Relaxed point defects in HfC2Ti2 (P-3m1)

Each is one defect in a periodic cell, named by the atoms that it adds and removes. Nearby atoms may have rearranged, and its site needn't be the most stable one. Unless it was free, the lattice is the bulk crystal's, which may come from another functional.

One interstitial H atom (C18HHf9Ti18, net moment 2.4 μB), relaxed in r2SCAN with the lattice free:
46
Lattice="4.7645 2.7508 -7.5027 0 5.5016 7.5027 4.7645 -2.7508 7.5027" pbc="T T T"
Ti 3.188 1.837 -2.456
Ti 6.36 1.825 -2.455
Ti 4.769 4.583 -2.449
C 1.601 0.91 -1.431
C 4.775 0.91 -1.431
C 7.953 0.911 -1.437
C 3.188 3.662 -1.417
C 6.365 3.662 -1.437
C 4.776 6.412 -1.417
Hf 1.599 2.746 -0.007
Hf 4.777 2.746 -0.007
Hf 3.188 5.496 0.004
C 3.188 1.826 1.417
C 6.364 1.828 1.404
C 4.776 4.579 1.423
Ti 1.592 0.915 2.442
Ti 4.784 0.915 2.442
Ti 7.953 0.92 2.435
Ti 3.188 3.656 2.441
Ti 6.372 3.657 2.435
Ti 4.781 6.415 2.441
H 7.953 2.745 3.745
Ti 4.781 -0.926 5.048
Ti 3.188 1.833 5.048
Ti 1.592 4.574 5.047
Ti 4.784 4.574 5.047
Ti 6.372 1.832 5.054
Ti 7.953 4.57 5.054
C 4.776 0.911 6.066
C 3.188 3.663 6.072
C 6.364 3.662 6.085
Hf 3.188 -0.006 7.485
Hf 1.599 2.743 7.496
Hf 4.777 2.743 7.496
Hf 0.01 5.496 7.496
Hf 3.188 5.496 7.496
Hf 6.366 5.496 7.496
C 4.776 -0.923 8.907
C 3.188 1.828 8.907
C 6.365 1.828 8.926
C 1.601 4.579 8.92
C 4.775 4.579 8.92
C 7.953 4.578 8.926
Ti 4.769 0.907 9.938
Ti 3.188 3.653 9.945
Ti 6.36 3.664 9.944
